Relaxed structures: Fddd TiSi2(111) on C2/c Bi2Se3O10(110)

6 cells of TiSi2(111) on 2 of Bi2Se3O10(110), with [10-1] along [1-12]; the film is strained by −0.7% and −2.2% in the plane and +0.9% along its normal. The learned potential PET-MAD placed the film on the substrate, for up to three pairs of terminations. DFT then relaxed up to 6 Å on each side of the interface, with the rest of the substrate held and the rest of the film rigid, and the same atoms of each slab alone.

The strained slab of Fddd TiSi2(111) alone (96 Si and 48 Ti atoms), relaxed in r2SCAN+rVV10:
144
Lattice="4.9895 8.1587 0 -11.0677 8.1587 0 0 0 28" pbc="T T F"
Si 0.817 3.487 6.972
Si -3.704 4.847 6.972
Si -8.225 6.207 6.972
Si 3.312 7.567 6.972
Si -1.209 8.926 6.972
Si -5.73 10.286 6.972
Si -3.055 2.651 7.611
Si -0.56 6.73 7.611
Si -5.081 8.09 7.611
Si -9.602 9.45 7.611
Si -2.587 12.169 7.611
Si -7.107 13.529 7.611
Ti -1.295 4.421 7.96
Ti -5.816 5.781 7.96
Ti 1.2 8.5 7.96
Ti -3.321 9.86 7.96
Ti -7.842 11.22 7.96
Ti -5.347 15.3 7.96
Ti -0.984 1.511 8.723
Ti 1.511 5.59 8.723
Ti -3.01 6.95 8.723
Ti -7.53 8.31 8.723
Ti -0.515 11.029 8.723
Ti -5.036 12.389 8.723
Si 0.814 3.217 9.328
Si -3.707 4.577 9.328
Si 3.309 7.296 9.328
Si -1.212 8.656 9.328
Si -5.733 10.016 9.328
Si -3.238 14.095 9.328
Si -0.899 5.713 10.091
Si -5.42 7.073 10.091
Si -9.941 8.433 10.091
Si 1.596 9.793 10.091
Si -2.925 11.152 10.091
Si -7.446 12.512 10.091
Si -1.656 3.359 10.402
Si -6.177 4.719 10.402
Si 0.839 7.438 10.401
Si -3.682 8.798 10.401
Si -8.203 10.158 10.401
Si -5.708 14.237 10.401
Si 1.144 4.543 11.353
Si -3.377 5.902 11.353
Si -7.898 7.262 11.353
Si 3.638 8.622 11.353
Si -0.882 9.982 11.353
Si -5.403 11.342 11.353
Ti 0.483 2.133 11.678
Ti -4.038 3.493 11.678
Ti 2.977 6.212 11.678
Ti -1.544 7.572 11.678
Ti -6.064 8.932 11.678
Ti -3.57 13.011 11.678
Ti -1.273 4.641 12.582
Ti -5.794 6.001 12.582
Ti 1.222 8.72 12.582
Ti -3.299 10.08 12.582
Ti -7.82 11.44 12.582
Ti -5.325 15.519 12.582
Si -1.966 2.264 12.929
Si 0.529 6.343 12.929
Si -3.992 7.703 12.929
Si -8.513 9.063 12.929
Si -1.497 11.782 12.929
Si -6.018 13.142 12.929
Si 0.825 3.391 13.846
Si -3.695 4.75 13.846
Si -8.216 6.11 13.846
Si 3.32 7.47 13.846
Si -1.201 8.83 13.846
Si -5.721 10.19 13.846
Si 0.08 1.054 14.155
Si 2.575 5.133 14.155
Si -1.946 6.493 14.155
Si -6.467 7.853 14.155
Si 0.548 10.573 14.155
Si -3.972 11.932 14.155
Si -1.652 3.54 15.07
Si -6.173 4.899 15.07
Si 0.843 7.619 15.07
Si -3.678 8.979 15.07
Si -8.199 10.339 15.07
Si -5.704 14.418 15.07
Ti 0.153 5.241 15.419
Ti -4.367 6.601 15.419
Ti -8.888 7.96 15.419
Ti 2.648 9.32 15.419
Ti -1.873 10.68 15.419
Ti -6.393 12.04 15.419
Ti 0.443 2.303 16.305
Ti -4.078 3.663 16.305
Ti 2.938 6.382 16.305
Ti -1.583 7.742 16.305
Ti -6.104 9.102 16.305
Ti -3.609 13.181 16.305
Si 2.272 3.965 16.64
Si -2.249 5.325 16.64
Si -6.77 6.685 16.64
Si 4.766 8.045 16.64
Si 0.246 9.404 16.64
Si -4.275 10.764 16.64
Si -1.968 2.435 17.595
Si 0.527 6.514 17.595
Si -3.994 7.874 17.595
Si -8.515 9.234 17.595
Si -1.499 11.953 17.595
Si -6.02 13.313 17.595
Si -0.216 4.17 17.901
Si -4.737 5.53 17.901
Si -9.257 6.89 17.901
Si 2.279 8.249 17.901
Si -2.242 9.609 17.901
Si -6.763 10.969 17.901
Si 0.056 1.238 18.622
Si 2.551 5.317 18.622
Si -1.97 6.677 18.622
Si -6.491 8.037 18.622
Si 0.525 10.756 18.622
Si -3.996 12.116 18.622
Ti -2.625 4.293 19.246
Ti -7.146 5.652 19.246
Ti -0.131 8.372 19.246
Ti -4.651 9.732 19.246
Ti -9.172 11.091 19.246
Ti -6.677 15.171 19.246
Ti 0.186 5.46 20.022
Ti -4.335 6.82 20.022
Ti -8.856 8.179 20.022
Ti 2.681 9.539 20.022
Ti -1.84 10.899 20.022
Ti -6.361 12.259 20.022
Si -0.578 3.173 20.412
Si -5.099 4.533 20.412
Si 1.916 7.252 20.412
Si -2.605 8.612 20.412
Si -7.125 9.972 20.412
Si -4.631 14.051 20.412
Si 0.09 0.966 20.966
Si 2.585 5.045 20.966
Si -1.936 6.405 20.966
Si -6.456 7.765 20.966
Si 0.559 10.484 20.966
Si -3.962 11.844 20.966
